Relaxed structures from a DFT study of P on Ga's site at the As core of the 90° Shockley partial in GaAs (F-43m)

They can include metastable forms and reference structures, such as a clean host or a free molecule. Learned potentials proposed many of the starting structures, and made any amorphous part.

The defect in the dipole's cell (As288Ga287P, charge -3, net moment 1 μB), relaxed in r2SCAN:
576
Lattice="19.6274 -19.6999 0.0151 21.968 19.6999 -0.0305 0 0 16.0337" pbc="T T T"
As 20.43 -16.823 0.028
Ga 22.716 -15.989 0.025
As 15.67 -13.548 0.015
As 22.621 -13.53 0.018
Ga 17.988 -12.72 0.018
Ga 24.901 -12.663 0.01
As 10.977 -10.279 0.017
As 17.969 -10.256 0.016
As 24.882 -10.219 0.01
Ga 20.289 -9.433 0.015
As 20.333 -6.975 0.018
As 27.214 -6.965 0.012
Ga 29.516 -6.163 0.028
Ga 8.602 -6.122 0.019
Ga 15.702 -6.15 0.01
Ga 22.652 -6.141 0.016
As 8.51 -3.662 0.024
As 15.831 -3.692 0.008
As 22.787 -3.689 0.018
As 29.563 -3.719 0.025
Ga 3.827 -2.864 0.023
Ga 18.192 -2.875 0.018
Ga 25.114 -2.845 0.01
As 18.516 -0.429 0.018
As 25.349 -0.401 0.044
Ga 20.838 0.417 0.014
As 28.123 2.849 0.013
As 35.429 2.802 -0.005
As 21.125 2.867 0.012
As 14.348 3.002 0
Ga 30.559 3.544 0.004
Ga 16.631 3.748 0.009
Ga 23.461 3.701 0.011
Ga 37.736 3.687 -0.005
As 30.59 6.059 -0.016
As 16.707 6.183 0.002
As 23.575 6.161 0.005
Ga 32.927 6.917 -0.012
Ga 19.002 6.987 0.002
Ga 25.907 6.982 0.003
As 12.13 9.433 -0.009
As 19.029 9.431 -0.006
As 25.945 9.444 -0.003
Ga 14.435 10.209 -0.018
Ga 21.326 10.263 -0.006
Ga 28.275 10.259 -0.007
As 14.421 12.646 -0.016
As 21.294 12.715 -0.013
As 28.252 12.725 -0.012
Ga 23.594 13.546 -0.011
As 23.494 15.998 -0.014
Ga 31.856 -2.961 0.098
As 3.487 -0.41 0.1
Ga 1.155 0.421 0.057
Ga 7.914 0.403 0.066
Ga 13.874 0.619 0.284
As 32.43 -0.598 0.442
Ga 11.634 0.615 1.316
As 34.698 -0.623 1.729
As 12.243 -3.576 1.862
As 10.959 2.938 1.904
As 16.959 -16.836 2.028
Ga 19.261 -15.996 2.031
As 19.157 -13.54 2.023
As 26.043 -13.492 1.998
Ga 14.448 -12.773 2.02
Ga 21.463 -12.713 2.021
As 14.46 -10.282 2.015
As 21.44 -10.256 2.018
As 28.304 -10.236 1.997
Ga 30.608 -9.47 2.009
Ga 9.818 -9.41 2.026
Ga 16.792 -9.447 2.022
Ga 23.743 -9.415 2.019
As 16.841 -6.975 2.029
As 23.785 -6.964 2.02
As 30.606 -7.044 2.02
As 9.833 -6.911 2.018
Ga 32.912 -6.323 2.032
Ga 19.179 -6.157 2.025
Ga 12.18 -6.063 1.95
Ga 26.092 -6.133 2.018
As 5.037 -3.671 2.033
As 19.312 -3.698 2.034
As 26.202 -3.685 2.022
Ga 35.116 -3.027 1.952
Ga 21.654 -2.859 2.025
Ga 28.512 -2.853 2.048
Ga 14.685 -2.818 1.992
As 21.903 -0.408 2.046
As 28.765 -0.41 2.019
Ga 17.485 0.404 2.048
Ga 24.24 0.433 2.037
Ga 39.285 0.409 2.011
As 4.238 2.877 2.012
As 17.705 2.863 2.013
As 24.599 2.879 2.016
Ga 34.107 3.52 1.996
Ga 20.01 3.694 2.02
Ga 26.972 3.695 2.013
Ga 6.488 3.766 1.971
Ga 13.202 3.825 1.976
As 34.087 6.039 1.991
As 13.264 6.244 2.003
As 20.124 6.151 2.009
As 27.066 6.162 2.008
Ga 29.426 6.938 1.993
Ga 8.698 7.032 1.954
Ga 15.571 6.989 2.001
Ga 22.435 6.984 2.01
As 15.581 9.423 1.994
As 22.474 9.443 2.002
As 29.459 9.429 1.991
Ga 17.874 10.239 1.993
Ga 24.79 10.273 2.002
As 17.84 12.681 1.98
As 24.768 12.733 1.997
Ga 20.122 13.526 1.985
Ga 27.087 13.566 2
As 20.008 15.973 1.97
Ga 22.287 16.817 1.979
As 21.982 19.273 2.001
As 32.893 -3.927 2.061
Ga 7.355 -2.792 2.072
As 15.197 -0.404 2.071
Ga 4.671 0.429 2.086
As 31.659 2.768 2.059
As 7.052 -0.335 2.216
Ga 31.099 0.342 2.255
As 11.748 -0.363 3.642
Ga 11.193 -2.755 3.921
As 38.089 -0.446 3.945
Ga 9.851 3.813 3.933
As 9.841 6.244 3.948
As 20.434 -16.826 4.029
Ga 22.723 -15.989 4.031
As 15.643 -13.588 4.022
As 22.618 -13.534 4.023
Ga 17.965 -12.744 4.025
Ga 24.908 -12.698 4.017
As 10.977 -10.288 4.026
As 17.959 -10.279 4.022
As 24.879 -10.247 4.018
Ga 13.296 -9.412 4.012
Ga 20.279 -9.447 4.022
Ga 27.175 -9.423 4.007
As 20.331 -6.987 4.023
As 27.197 -6.982 4.019
As 13.324 -6.916 3.991
Ga 29.499 -6.188 4.023
Ga 15.679 -6.123 4.032
Ga 22.647 -6.144 4.023
Ga 8.68 -6.013 4.029
As 29.564 -3.756 4.036
As 36.244 -3.782 3.988
As 15.779 -3.654 4.045
As 22.778 -3.691 4.027
As 8.707 -3.501 4.037
Ga 3.788 -2.877 4.022
Ga 18.163 -2.86 4.038
Ga 25.098 -2.847 4.027
As 3.456 -0.42 4.028
As 25.363 -0.4 4.03
Ga 35.633 0.29 3.966
Ga 1.132 0.416 4.016
Ga 27.701 0.424 4.036
As 35.35 2.76 3.991
As 14.274 2.87 3.965
As 21.133 2.868 4.025
As 28.098 2.868 4.032
As 7.57 3.005 3.999
Ga 37.683 3.64 3.993
Ga 16.571 3.681 4.009
Ga 23.469 3.706 4.023
As 16.677 6.137 4.005
As 30.565 6.121 4.021
As 23.587 6.169 4.014
Ga 32.924 6.906 4.006
Ga 12.132 7.029 4.004
Ga 18.978 6.963 4.01
Ga 25.921 6.997 4.014
As 19.01 9.416 4
As 12.129 9.453 4.004
As 25.967 9.466 4.005
Ga 14.444 10.197 4.009
Ga 21.31 10.252 4.003
Ga 28.305 10.291 4
As 14.431 12.613 4.016
As 21.275 12.705 3.993
As 28.313 12.779 3.996
Ga 16.695 13.486 3.986
Ga 23.575 13.535 3.995
As 23.459 15.987 3.988
Ga 18.855 16.816 3.971
Ga 31.84 -2.924 4.067
As 32.282 -0.555 4.142
As 18.479 -0.413 4.105
Ga 14.044 0.394 4.058
Ga 20.815 0.417 4.07
Ga 30.503 3.645 4.057
Ga 8.081 0.618 4.299
Ga 10.314 0.608 5.339
As 10.936 2.934 5.915
As 16.939 -16.85 6.022
Ga 19.245 -16.011 6.027
As 19.149 -13.55 6.029
As 26.039 -13.493 6.033
Ga 14.437 -12.785 6.023
Ga 21.456 -12.721 6.028
As 14.457 -10.292 6.01
As 21.434 -10.262 6.027
As 28.307 -10.245 6.006
Ga 16.79 -9.458 6.024
Ga 30.606 -9.46 6.019
Ga 9.818 -9.414 6.03
Ga 23.736 -9.42 6.019
As 16.848 -6.989 6.021
As 23.776 -6.968 6.027
As 30.608 -7.036 6.022
As 9.831 -6.916 6.031
Ga 32.909 -6.282 6.025
Ga 19.184 -6.165 6.028
Ga 12.176 -6.066 6.014
Ga 26.083 -6.139 6.021
As 32.908 -3.886 6.05
As 5.01 -3.701 6.014
As 19.324 -3.708 6.03
As 26.19 -3.692 6.036
As 12.23 -3.575 6.013
Ga 35.136 -2.953 6.01
Ga 21.667 -2.867 6.038
Ga 28.497 -2.868 6.03
Ga 7.314 -2.814 6.018
As 34.735 -0.573 6.043
As 21.959 -0.418 6.045
Ga 24.282 0.433 6.042
Ga 39.24 0.389 5.963
As 31.641 2.725 6.043
As 4.231 2.881 6.021
As 17.68 2.86 6.022
As 24.597 2.882 6.034
Ga 34.081 3.482 6.021
Ga 13.226 3.722 5.978
Ga 20 3.684 6.023
Ga 26.959 3.701 6.039
Ga 6.491 3.766 6.027
As 34.081 6.016 6.006
As 20.117 6.145 6.015
As 13.253 6.171 5.993
As 27.063 6.166 6.025
Ga 8.702 7.018 5.968
Ga 15.555 6.958 6.01
Ga 22.431 6.976 6.016
Ga 29.416 6.961 6.032
As 15.579 9.396 6.012
As 22.469 9.435 6.006
As 29.453 9.443 6.015
Ga 17.869 10.234 6.004
Ga 24.785 10.262 6.008
As 17.837 12.678 5.996
As 24.756 12.719 5.997
Ga 20.118 13.532 5.994
Ga 27.074 13.543 5.994
As 20.008 15.982 5.986
Ga 22.287 16.826 5.992
As 21.986 19.283 5.987
Ga 14.639 -2.789 6.07
As 6.763 -0.401 6.099
As 28.75 -0.429 6.053
Ga 31.12 0.247 6.079
Ga 4.485 0.416 6.06
Ga 17.297 0.415 6.098
As 14.908 -0.335 6.215
As 10.204 -0.388 7.642
Ga 10.819 -2.779 7.919
Ga 9.865 3.783 7.934
As 20.426 -16.829 8.031
Ga 22.712 -15.994 8.033
As 15.654 -13.568 8.028
As 22.617 -13.536 8.031
Ga 17.973 -12.731 8.032
Ga 24.897 -12.67 8.024
As 10.975 -10.288 8.035
As 17.961 -10.266 8.032
As 24.875 -10.227 8.025
Ga 13.303 -9.443 8.017
Ga 20.282 -9.439 8.032
Ga 27.176 -9.421 8.008
As 13.353 -6.962 7.996
As 20.33 -6.979 8.038
As 27.198 -6.981 8.022
Ga 15.701 -6.153 8.026
Ga 29.499 -6.192 8.019
Ga 8.601 -6.123 8.036
Ga 22.649 -6.143 8.037
As 29.565 -3.761 8.028
As 36.23 -3.792 8.03
As 8.509 -3.663 8.038
As 15.832 -3.694 8.024
Ga 3.823 -2.865 8.031
Ga 18.194 -2.876 8.035
Ga 31.837 -2.935 8.032
As 32.29 -0.578 8.033
As 18.52 -0.43 8.036
As 38.216 -0.447 8
Ga 35.852 0.28 8.038
Ga 1.136 0.414 8.041
Ga 20.845 0.416 8.037
As 35.394 2.748 8.004
As 7.624 2.886 8.006
As 21.127 2.867 8.032
As 28.1 2.859 8.046
As 14.349 3.002 8.016
Ga 16.632 3.749 8.026
Ga 23.462 3.701 8.04
Ga 37.692 3.662 7.996
As 30.572 6.087 8.037
As 9.835 6.219 7.968
As 16.707 6.182 8.019
As 23.576 6.16 8.026
Ga 32.92 6.904 8.011
Ga 12.133 6.996 7.993
Ga 19.002 6.99 8.017
Ga 25.91 6.978 8.033
As 12.132 9.427 7.996
As 19.027 9.435 8.009
As 25.945 9.441 8.018
Ga 14.437 10.201 8.015
Ga 21.324 10.266 8.009
Ga 28.275 10.256 8.023
As 14.425 12.63 8.014
As 21.29 12.717 7.997
As 28.251 12.723 8.009
Ga 16.7 13.482 8.009
Ga 23.59 13.547 8.002
As 23.489 15.999 7.991
Ga 18.851 16.803 7.998
As 22.787 -3.69 8.052
Ga 25.117 -2.848 8.056
As 3.476 -0.412 8.101
As 25.355 -0.4 8.059
Ga 7.915 0.401 8.079
Ga 27.689 0.419 8.063
Ga 30.521 3.59 8.057
Ga 13.873 0.62 8.302
Ga 11.633 0.614 9.333
As 12.241 -3.577 9.877
As 10.957 2.938 9.921
As 16.965 -16.834 10.023
Ga 19.263 -15.995 10.033
As 19.162 -13.537 10.033
As 26.043 -13.492 10.012
Ga 14.452 -12.771 10.035
Ga 21.466 -12.711 10.033
As 14.463 -10.28 10.029
As 21.444 -10.253 10.034
As 28.308 -10.236 10.01
Ga 30.618 -9.488 10.017
Ga 9.818 -9.411 10.043
Ga 16.794 -9.444 10.038
Ga 23.747 -9.413 10.035
As 30.614 -7.061 10.011
As 16.842 -6.973 10.046
As 23.79 -6.961 10.039
As 9.832 -6.911 10.034
Ga 32.911 -6.319 10.047
Ga 19.18 -6.155 10.043
Ga 12.179 -6.063 9.965
Ga 26.1 -6.135 10.029
As 5.036 -3.668 10.044
Ga 14.683 -2.817 10.007
Ga 28.553 -2.821 10.016
Ga 35.173 -2.842 10.038
As 34.67 -0.484 10.002
Ga 39.324 0.413 9.987
As 4.235 2.878 10.023
As 17.705 2.861 10.03
As 24.603 2.88 10.049
Ga 34.144 3.51 10.011
Ga 20.009 3.693 10.038
Ga 6.486 3.764 9.985
Ga 13.201 3.824 9.993
As 34.096 6.034 10.009
As 20.124 6.15 10.023
As 13.264 6.244 10.019
As 27.07 6.152 10.04
Ga 29.43 6.931 10.05
Ga 8.699 7.031 9.969
Ga 15.573 6.98 10.022
Ga 22.434 6.985 10.029
As 15.588 9.412 10.018
As 22.474 9.443 10.016
As 29.459 9.425 10.027
Ga 17.881 10.233 10.016
Ga 24.789 10.275 10.02
As 17.854 12.672 10.006
As 24.768 12.736 10.01
Ga 20.134 13.526 10.004
Ga 27.086 13.57 10.016
As 20.034 15.971 9.989
Ga 22.306 16.818 9.994
As 22.011 19.274 10.004
As 32.927 -3.884 10.069
As 19.311 -3.696 10.054
As 26.242 -3.687 10.065
Ga 21.653 -2.857 10.05
Ga 7.354 -2.791 10.085
As 15.196 -0.404 10.087
As 21.92 -0.406 10.066
As 28.805 -0.394 10.057
Ga 31.262 0.221 10.074
Ga 4.666 0.429 10.09
Ga 17.485 0.404 10.064
Ga 24.263 0.433 10.07
As 31.716 2.701 10.056
Ga 26.981 3.682 10.067
As 7.048 -0.334 10.227
As 11.745 -0.363 11.658
Ga 11.191 -2.756 11.937
Ga 35.942 0.368 11.852
As 20.435 -16.819 12.04
Ga 22.725 -15.985 12.044
As 15.679 -13.549 12.035
As 22.622 -13.529 12.038
Ga 17.993 -12.72 12.038
Ga 24.913 -12.694 12.032
As 10.979 -10.284 12.041
As 17.975 -10.259 12.038
As 24.887 -10.24 12.034
Ga 13.299 -9.407 12.025
Ga 20.293 -9.434 12.038
Ga 27.187 -9.422 12.022
As 20.34 -6.977 12.041
As 27.208 -6.974 12.035
As 13.323 -6.912 12.006
Ga 29.532 -6.253 12.025
Ga 15.679 -6.119 12.047
Ga 22.656 -6.137 12.041
Ga 8.679 -6.011 12.045
As 36.286 -3.774 12
As 22.79 -3.686 12.046
P 31.845 -3.037 12.04
Ga 3.798 -2.873 12.038
As 3.469 -0.416 12.043
As 38.276 -0.429 12.003
Ga 1.152 0.426 12.025
As 35.445 2.812 12.003
As 14.272 2.87 11.982
As 21.132 2.869 12.044
As 7.567 3.007 12.016
Ga 16.57 3.676 12.026
Ga 23.467 3.707 12.048
Ga 37.744 3.688 11.998
Ga 9.849 3.814 11.95
As 16.679 6.129 12.024
As 9.842 6.247 11.965
As 23.585 6.17 12.033
Ga 32.935 6.911 12.013
Ga 12.135 7.028 12.022
Ga 18.98 6.954 12.026
Ga 25.918 6.997 12.034
As 19.019 9.404 12.016
As 12.133 9.455 12.023
As 25.967 9.467 12.023
Ga 14.449 10.195 12.025
Ga 21.315 10.249 12.02
Ga 28.303 10.298 12.021
As 14.449 12.623 12.021
As 21.286 12.702 12.009
As 28.311 12.785 12.014
Ga 16.72 13.49 12.007
Ga 23.584 13.537 12.012
As 23.474 15.99 12.005
Ga 18.905 16.819 11.997
As 29.621 -3.789 12.052
As 15.775 -3.651 12.06
As 8.705 -3.499 12.052
Ga 18.158 -2.857 12.054
Ga 25.11 -2.84 12.053
As 18.481 -0.411 12.12
As 25.392 -0.401 12.059
Ga 14.042 0.393 12.074
Ga 20.819 0.419 12.085
Ga 27.759 0.364 12.141
As 28.14 2.825 12.066
Ga 30.58 3.533 12.066
As 30.598 6.05 12.054
Ga 8.076 0.619 12.314
As 31.308 -0.816 12.382
Ga 10.31 0.608 13.355
As 34.957 -0.446 13.898
As 10.933 2.934 13.931
As 16.967 -16.827 14.046
Ga 19.269 -15.995 14.05
As 19.165 -13.535 14.047
Ga 14.49 -12.733 14.037
Ga 21.47 -12.711 14.046
As 14.479 -10.255 14.027
As 21.445 -10.252 14.044
As 28.312 -10.238 14.026
Ga 30.615 -9.466 14.044
Ga 9.818 -9.411 14.043
Ga 16.809 -9.436 14.04
Ga 23.747 -9.412 14.036
As 16.855 -6.973 14.037
As 23.791 -6.96 14.043
As 9.83 -6.914 14.047
Ga 32.908 -6.3 14.012
Ga 19.191 -6.155 14.043
Ga 12.175 -6.064 14.03
Ga 26.1 -6.132 14.044
As 32.882 -3.836 14.008
As 5.011 -3.696 14.035
As 19.322 -3.701 14.043
As 26.24 -3.689 14.035
As 12.227 -3.574 14.03
Ga 21.663 -2.861 14.048
Ga 35.143 -2.889 13.951
Ga 7.315 -2.811 14.037
Ga 39.351 0.425 14.008
As 4.228 2.885 14.04
As 17.678 2.858 14.04
As 24.61 2.881 14.048
Ga 34.22 3.621 14.016
Ga 13.223 3.722 13.996
Ga 19.996 3.682 14.04
Ga 26.982 3.694 14.047
Ga 6.49 3.768 14.045
As 20.116 6.142 14.033
As 34.14 6.105 14.019
As 13.252 6.172 14.013
As 27.069 6.162 14.036
Ga 29.426 6.944 14.031
Ga 8.705 7.022 13.986
Ga 15.555 6.954 14.026
Ga 22.429 6.977 14.033
As 15.584 9.393 14.025
As 22.47 9.435 14.024
As 29.458 9.433 14.024
Ga 17.879 10.218 14.017
Ga 24.784 10.265 14.023
As 17.859 12.66 14.003
As 24.759 12.722 14.016
Ga 20.138 13.526 14.013
Ga 27.074 13.55 14.012
As 20.041 15.977 14.006
Ga 22.316 16.827 14.016
As 22.057 19.289 14.024
As 26.041 -13.489 14.051
As 30.609 -7.034 14.056
Ga 14.636 -2.788 14.087
Ga 28.527 -2.759 14.068
As 6.762 -0.398 14.119
As 21.96 -0.415 14.06
As 28.97 -0.386 14.112
Ga 32.634 0.288 14.146
Ga 4.484 0.42 14.083
Ga 17.295 0.414 14.113
Ga 24.286 0.431 14.058
As 31.896 2.708 14.061
As 14.906 -0.335 14.23
As 10.202 -0.387 15.66
Ga 10.819 -2.778 15.938
Ga 35.954 0.364 15.935
Ga 13.307 -9.437 16.035
Ga 27.185 -9.409 16.031
As 13.354 -6.957 16.014
As 36.228 -3.798 15.965
As 38.266 -0.437 16.01
Ga 27.694 0.401 16.007
As 7.623 2.888 16.024
Ga 9.864 3.785 15.951
As 9.835 6.221 15.986
Ga 12.133 7 16.014
Ga 16.707 13.469 15.991
Ga 18.855 16.801 15.991
